Relaxed structures: P43212 ZnP2(001) on Fm-3m MgS(100)

1 cell of ZnP2(001) on 2 of MgS(100), with [010] along [001]; the film is strained by +2.9% and +2.9% in the plane and −2.0% along its normal. The learned potential PET-MAD placed the film on the substrate, for up to three pairs of terminations. DFT then relaxed up to 6 Å on each side of the interface, with the rest of the substrate held and the rest of the film rigid, and the same atoms of each slab alone.

The interface (14 Mg, 16 P, 14 S and 8 Zn atoms), relaxed in r2SCAN+rVV10:
52
Lattice="3.6629 3.6629 0 -3.6629 3.6629 0 0 0 48" pbc="T T F"
S -1.833 5.491 6.868
S 1.83 5.491 6.868
Mg -0.003 3.662 7.051
Mg 3.66 3.662 7.051
Mg 1.831 1.831 9.479
Mg 1.831 5.494 9.479
S -0.001 3.66 9.559
S -0.001 7.323 9.559
Mg 0 0 12.123
S -1.831 1.832 12.123
S 1.831 1.831 12.123
Mg 0 3.663 12.123
S 0 0 14.713
Mg -1.831 1.831 14.713
Mg 1.831 1.831 14.713
S 0 3.663 14.713
Mg 0 0 17.303
S -1.831 1.831 17.303
S 1.831 1.831 17.303
Mg 0 3.663 17.303
Mg -1.809 1.86 19.924
S 0.028 3.681 19.902
S 3.653 3.657 19.875
Mg -1.836 5.476 19.917
Mg 3.63 3.658 22.349
S -1.774 1.904 22.484
Mg 0.087 3.71 22.494
S -1.851 5.461 22.629
P 0.239 4.116 25.145
Zn -2.09 4.284 25.189
P 0.715 5.96 26.302
P 0.611 2.405 26.381
P -1.199 1.813 27.541
Zn 2.529 3.055 27.662
Zn -1.28 3.06 29.527
P -1.261 5.475 29.657
P 0.515 5.962 30.829
P 0.601 2.398 30.865
P 1.093 4.167 32.035
Zn -0.148 0.516 32.17
Zn -0.142 4.042 34.024
P -2.561 4.044 34.158
P 0.617 2.168 35.323
P 0.517 5.916 35.366
P 2.41 2.745 36.535
Zn -1.26 1.506 36.668
Zn -1.153 5.159 38.52
P -1.166 2.758 38.643
P 0.708 5.955 39.814
P 0.612 2.106 39.873
Zn 1.65 4.001 40.751
P 0.287 0.381 41.178

The strained slab of P43212 ZnP2(001) alone (16 P and 8 Zn atoms), relaxed in r2SCAN+rVV10:
24
Lattice="3.6629 3.6629 0 -3.6629 3.6629 0 0 0 30.24" pbc="T T F"
P 0.352 4.185 7.016
Zn -1.957 4.228 7.461
P 0.671 2.47 8.331
P 0.767 5.928 8.388
P -1.107 1.826 9.56
Zn 2.567 3.071 9.686
Zn -1.232 3.071 11.549
P -1.223 5.488 11.676
P 0.56 5.978 12.847
P 0.646 2.414 12.883
P 1.138 4.183 14.053
Zn -0.103 0.531 14.188
Zn -0.098 4.057 16.042
P -2.516 4.06 16.176
P 0.661 2.183 17.341
P 0.562 5.932 17.384
P 2.454 2.76 18.553
Zn -1.215 1.522 18.686
Zn -1.109 5.175 20.538
P -1.122 2.774 20.661
P 0.753 5.971 21.832
P 0.656 2.121 21.89
Zn 1.695 4.017 22.769
P 0.332 0.397 23.195
